Relaxed point defects in Sc12Co2Si2SnRu (Immm)

Each is one defect in a periodic cell, named by the atoms that it adds and removes. Nearby atoms may have rearranged, and its site needn't be the most stable one. Unless it was free, the lattice is the bulk crystal's, which may come from another functional.

One Sc vacancy (Co8Ru4Sc47Si8Sn4, net moment 0.4 μB), relaxed in r2SCAN:
71
Lattice="0 0 -9.6003 -8.8804 -8.5418 0 -17.7609 0 0" pbc="T T T"
Co -17.771 -7.458 -9.595
Sc -6.493 -5.89 -9.578
Sc -20.138 -5.844 -9.594
Sc -11.203 -5.825 -9.578
Ru -17.739 -4.257 -9.582
Ru -8.857 -4.285 -9.582
Sc -20.084 -2.716 -9.579
Sc -15.375 -2.651 -9.576
Sc -11.255 -2.698 -9.594
Co -8.886 -1.083 -9.594
Si -22.204 -4.287 -8.425
Si -13.323 -4.254 -8.425
Sc -15.914 -8.541 -7.874
Sc -10.767 -0.001 -7.86
Sc -1.877 0 -7.849
Sc -8.806 -6.071 -7.492
Sc -17.768 -5.995 -7.505
Sc -17.69 -2.473 -7.491
Sc -8.886 -2.547 -7.505
Sc -22.302 -6.865 -6.916
Sc -13.32 -6.809 -6.893
Sc -13.421 -1.678 -6.915
Sc -4.441 -1.731 -6.893
Sc -20.346 -4.295 -6.538
Sc -15.174 -4.304 -6.52
Sc -11.464 -4.245 -6.54
Sc -6.291 -4.238 -6.518
Si -17.665 0 -6.041
Si -8.889 0 -5.978
Sc -24.553 -6.986 -4.789
Sc -19.86 -6.986 -4.814
Sc -15.68 -6.986 -4.795
Sc -10.923 -6.978 -4.826
Co -22.182 -5.365 -4.799
Co -13.337 -5.344 -4.8
Sn -17.764 -4.277 -4.798
Sn -8.883 -4.264 -4.798
Co -13.303 -3.178 -4.799
Co -4.459 -3.196 -4.8
Sc -15.674 -1.557 -4.791
Sc -10.981 -1.555 -4.813
Sc -6.8 -1.555 -4.795
Sc -2.044 -1.562 -4.825
Ru -13.302 0 -4.771
Ru -4.427 0.001 -4.81
Si -17.756 0 -3.663
Si -8.879 0 -3.637
Sc -20.358 -4.278 -3.078
Sc -15.169 -4.283 -3.056
Sc -11.476 -4.26 -3.076
Sc -6.287 -4.259 -3.058
Sc -22.198 -6.82 -2.671
Sc -13.305 -6.817 -2.712
Sc -13.32 -1.723 -2.672
Sc -4.426 -1.724 -2.712
Sc -17.77 -5.994 -2.087
Sc -8.869 -5.995 -2.095
Sc -17.75 -2.547 -2.094
Sc -8.886 -2.548 -2.087
Sc -15.913 -8.54 -1.731
Sc -15.919 0 -1.742
Sc -10.713 -0.002 -1.733
Sc -1.823 0 -1.718
Si -22.2 -4.272 -1.162
Si -13.32 -4.269 -1.162
Co -8.994 -7.439 -0.044
Sc -15.408 -5.81 -0.002
Sc -6.526 -2.731 -0.002
Co -17.873 -1.102 -0.043
Sn -13.319 0 -0.026
Sn -4.446 0 -0.002

One Co vacancy (Co7Ru4Sc48Si8Sn4, net moment 0.5 μB), relaxed in r2SCAN:
71
Lattice="0 0 -9.6003 -8.8804 -8.5418 0 -17.7609 0 0" pbc="T T T"
Si -22.201 -4.277 -8.42
Si -13.321 -4.277 -8.42
Sc -10.715 -0.007 -7.872
Sc -7.045 -0.005 -7.872
Sc -15.83 -0.006 -7.837
Sc -1.931 -0.006 -7.837
Sc -8.879 -6.132 -7.73
Sc -17.762 -2.423 -7.729
Sc -17.762 -5.984 -7.507
Sc -8.88 -2.569 -7.507
Sc -22.174 -6.814 -6.881
Sc -13.348 -6.812 -6.881
Sc -13.293 -1.742 -6.881
Sc -4.468 -1.74 -6.881
Sc -11.438 -4.334 -6.538
Sc -6.32 -4.333 -6.534
Sc -20.321 -4.221 -6.535
Sc -15.204 -4.22 -6.538
Si -17.761 -0.006 -6.005
Si -8.881 -0.006 -5.967
Sc -24.587 -6.999 -4.8
Sc -19.829 -6.972 -4.8
Sc -15.693 -6.972 -4.8
Sc -10.936 -6.999 -4.8
Co -22.265 -5.367 -4.8
Co -13.252 -5.362 -4.8
Sn -8.881 -4.339 -4.8
Sn -17.76 -4.215 -4.8
Co -13.39 -3.191 -4.8
Co -4.376 -3.187 -4.8
Sc -15.706 -1.555 -4.8
Sc -10.949 -1.582 -4.8
Sc -6.812 -1.582 -4.8
Sc -2.055 -1.555 -4.8
Ru -13.321 -0.007 -4.8
Ru -4.44 -0.004 -4.8
Si -17.761 -0.006 -3.596
Si -8.881 -0.006 -3.633
Sc -11.438 -4.334 -3.063
Sc -6.32 -4.333 -3.066
Sc -20.321 -4.221 -3.066
Sc -15.204 -4.22 -3.062
Sc -22.174 -6.814 -2.719
Sc -13.348 -6.812 -2.719
Sc -13.293 -1.742 -2.719
Sc -4.468 -1.74 -2.72
Sc -17.762 -5.984 -2.093
Sc -8.88 -2.569 -2.093
Sc -8.879 -6.132 -1.871
Sc -17.762 -2.423 -1.871
Sc -15.83 -0.006 -1.764
Sc -1.931 -0.006 -1.764
Sc -10.715 -0.007 -1.728
Sc -7.045 -0.005 -1.729
Si -22.201 -4.277 -1.18
Si -13.321 -4.277 -1.18
Co -17.761 -7.46 0
Sc -20.14 -5.844 0
Sc -15.383 -5.843 0
Sc -11.336 -5.836 0
Sc -6.424 -5.836 0
Ru -17.76 -4.289 0
Ru -8.882 -4.265 0
Sc -20.218 -2.718 0
Sc -15.305 -2.718 0
Sc -11.258 -2.711 0
Sc -6.502 -2.71 0
Co -8.88 -1.093 0
Co -17.761 -0.005 0
Sn -13.284 -0.006 0
Sn -4.477 -0.005 0

One Ru vacancy (Co8Ru3Sc48Si8Sn4), relaxed in r2SCAN:
71
Lattice="0 0 -9.6003 -8.8804 -8.5418 0 -17.7609 0 0" pbc="T T T"
Si -22.201 -4.318 -8.426
Si -13.321 -4.224 -8.426
Sc -24.809 -8.54 -7.879
Sc -15.896 -8.54 -7.876
Sc -10.713 -0.003 -7.878
Sc -1.865 -0.002 -7.875
Sc -17.745 -5.995 -7.506
Sc -8.899 -5.994 -7.505
Sc -17.777 -2.548 -7.505
Sc -8.862 -2.548 -7.505
Sc -13.32 -6.811 -6.911
Sc -4.441 -1.731 -6.911
Sc -22.2 -6.86 -6.789
Sc -13.323 -1.682 -6.79
Sc -20.359 -4.305 -6.526
Sc -6.281 -4.306 -6.526
Sc -15.163 -4.239 -6.526
Sc -11.48 -4.236 -6.526
Si -8.855 -0.001 -5.975
Si -0.025 0 -5.974
Sc -24.653 -6.98 -4.8
Sc -19.747 -6.978 -4.8
Sc -15.667 -6.983 -4.8
Sc -10.974 -6.982 -4.8
Co -13.32 -5.434 -4.8
Co -22.197 -5.283 -4.8
Sn -17.761 -4.271 -4.8
Sn -8.881 -4.271 -4.8
Co -13.321 -3.259 -4.8
Co -4.445 -3.109 -4.8
Sc -15.775 -1.565 -4.8
Sc -10.869 -1.563 -4.8
Sc -6.787 -1.56 -4.8
Sc -2.095 -1.559 -4.8
Ru -4.44 0 -4.8
Si -8.855 -0.001 -3.626
Si -0.025 0 -3.626
Sc -20.359 -4.305 -3.074
Sc -6.281 -4.306 -3.074
Sc -15.163 -4.239 -3.074
Sc -11.48 -4.236 -3.074
Sc -22.2 -6.86 -2.811
Sc -13.323 -1.682 -2.811
Sc -13.32 -6.811 -2.689
Sc -4.441 -1.731 -2.689
Sc -17.745 -5.995 -2.094
Sc -8.899 -5.994 -2.095
Sc -17.777 -2.548 -2.095
Sc -8.862 -2.548 -2.095
Sc -24.809 -8.54 -1.722
Sc -15.896 -8.54 -1.724
Sc -10.713 -0.003 -1.722
Sc -1.865 -0.002 -1.725
Si -22.201 -4.318 -1.175
Si -13.321 -4.224 -1.175
Co -17.745 -7.452 0
Co -8.898 -7.452 0
Sc -20.126 -5.853 0
Sc -6.516 -5.851 0
Sc -15.39 -5.811 0
Sc -11.252 -5.813 0
Ru -17.761 -4.271 0
Ru -8.881 -4.271 0
Sc -20.132 -2.731 0
Sc -15.396 -2.689 0
Sc -11.245 -2.691 0
Sc -6.509 -2.73 0
Co -17.777 -1.09 0
Co -8.864 -1.091 0
Sn -13.321 0 0
Sn -4.44 0 0

One Sn vacancy (Co8Ru4Sc48Si8Sn3), relaxed in r2SCAN:
71
Lattice="0 0 -9.6003 -8.8804 -8.5418 0 -17.7609 0 0" pbc="T T T"
Si -13.306 -4.271 -8.429
Si -4.454 -4.27 -8.429
Sc -19.606 -8.529 -7.883
Sc -15.916 -8.526 -7.883
Sc -15.916 -0.013 -7.883
Sc -1.845 -0.016 -7.883
Sc -17.762 -5.989 -7.506
Sc -8.881 -6.025 -7.524
Sc -17.76 -2.553 -7.506
Sc -8.879 -2.517 -7.525
Sc -22.201 -6.814 -6.905
Sc -13.319 -6.814 -6.904
Sc -13.321 -1.728 -6.904
Sc -4.442 -1.728 -6.904
Sc -20.372 -4.269 -6.524
Sc -15.15 -4.272 -6.524
Sc -11.472 -4.269 -6.517
Sc -6.289 -4.273 -6.517
Si -17.761 -8.529 -5.969
Si -17.761 -0.013 -5.969
Sc -24.516 -7.057 -4.8
Sc -11.003 -7.055 -4.8
Sc -19.836 -6.952 -4.8
Sc -15.685 -6.954 -4.8
Co -22.242 -5.372 -4.8
Co -13.274 -5.371 -4.8
Sn -17.761 -4.271 -4.8
Co -13.281 -3.17 -4.8
Co -4.486 -3.171 -4.8
Sc -15.686 -1.59 -4.8
Sc -2.076 -1.588 -4.8
Sc -11.005 -1.485 -4.8
Sc -6.758 -1.487 -4.8
Ru -13.32 0 -4.8
Ru -4.441 0 -4.8
Si -17.761 -8.529 -3.631
Si -17.761 -0.013 -3.632
Sc -20.372 -4.269 -3.076
Sc -15.15 -4.272 -3.076
Sc -11.472 -4.269 -3.083
Sc -6.289 -4.273 -3.083
Sc -22.201 -6.814 -2.695
Sc -13.319 -6.814 -2.696
Sc -13.321 -1.728 -2.696
Sc -4.442 -1.728 -2.696
Sc -17.762 -5.989 -2.094
Sc -8.881 -6.025 -2.076
Sc -17.76 -2.553 -2.094
Sc -8.879 -2.517 -2.076
Sc -19.606 -8.529 -1.717
Sc -15.916 -8.526 -1.717
Sc -15.916 -0.013 -1.717
Sc -1.845 -0.016 -1.717
Si -13.306 -4.271 -1.171
Si -4.454 -4.27 -1.171
Co -17.763 -7.449 0
Co -8.883 -7.434 0
Sc -20.123 -5.825 0
Sc -15.401 -5.822 0
Sc -11.243 -5.838 0
Sc -6.519 -5.836 0
Ru -17.761 -4.271 0
Ru -8.881 -4.271 0
Sc -20.122 -2.719 0
Sc -15.399 -2.717 0
Sc -11.242 -2.706 0
Sc -6.517 -2.703 0
Co -17.759 -1.093 0
Co -8.878 -1.108 0
Sn -13.321 0 0
Sn -4.44 0 0

One Si vacancy (Co8Ru4Sc48Si7Sn4, net moment 0.6 μB), relaxed in r2SCAN:
71
Lattice="0 0 -9.6003 -8.8804 -8.5418 0 -17.7609 0 0" pbc="T T T"
Co -17.762 -7.45 -9.597
Co -8.882 -7.417 -9.554
Sc -20.126 -5.834 -9.597
Sc -15.396 -5.833 -9.597
Sc -11.245 -2.709 -9.597
Sc -6.515 -2.708 -9.597
Co -17.759 -1.124 -9.554
Co -8.879 -1.092 -9.597
Sn -13.356 0 -9.591
Sn -4.404 0 -9.591
Si -13.321 -4.271 -8.426
Si -4.44 -4.271 -8.427
Sc -24.876 -8.541 -7.902
Sc -15.903 -8.54 -7.873
Sc -10.739 -0.001 -7.873
Sc -1.766 -0.001 -7.902
Sc -8.881 -5.893 -7.552
Sc -17.761 -2.649 -7.552
Sc -17.761 -6.017 -7.509
Sc -8.88 -2.525 -7.509
Sc -22.229 -6.825 -6.899
Sc -13.291 -6.825 -6.899
Sc -13.35 -1.716 -6.899
Sc -4.412 -1.717 -6.899
Sc -20.364 -4.283 -6.512
Sc -15.158 -4.286 -6.512
Sc -11.483 -4.256 -6.512
Sc -6.278 -4.259 -6.512
Si -8.88 0 -5.971
Sc -24.55 -6.958 -4.788
Sc -19.854 -6.989 -4.801
Sc -15.668 -6.99 -4.801
Sc -10.971 -6.958 -4.787
Co -22.225 -5.368 -4.791
Co -13.294 -5.368 -4.791
Sn -17.761 -4.283 -4.804
Sn -8.88 -4.259 -4.804
Co -13.348 -3.174 -4.791
Co -4.416 -3.173 -4.791
Sc -15.671 -1.584 -4.787
Sc -10.974 -1.552 -4.801
Sc -6.788 -1.553 -4.801
Sc -2.091 -1.583 -4.788
Ru -13.355 0 -4.793
Ru -4.406 0 -4.793
Si 0 0 -3.753
Si -8.88 0 -3.63
Sc -20.357 -4.277 -3.074
Sc -15.166 -4.28 -3.072
Sc -11.475 -4.261 -3.072
Sc -6.285 -4.265 -3.074
Sc -22.208 -6.818 -2.695
Sc -13.313 -6.818 -2.695
Sc -13.328 -1.724 -2.695
Sc -4.433 -1.723 -2.695
Sc -17.762 -6.004 -2.102
Sc -8.881 -5.988 -2.119
Sc -17.761 -2.554 -2.119
Sc -8.88 -2.538 -2.102
Sc -24.837 -8.541 -1.752
Sc -1.804 -0.001 -1.752
Sc -15.914 -8.54 -1.719
Sc -10.727 -0.001 -1.719
Si -13.321 -4.271 -1.165
Si -4.44 -4.271 -1.165
Sc -11.248 -5.839 -0.008
Sc -6.514 -5.837 -0.009
Ru -17.761 -4.282 -0.023
Ru -8.881 -4.26 -0.023
Sc -20.128 -2.704 -0.009
Sc -15.393 -2.703 -0.008
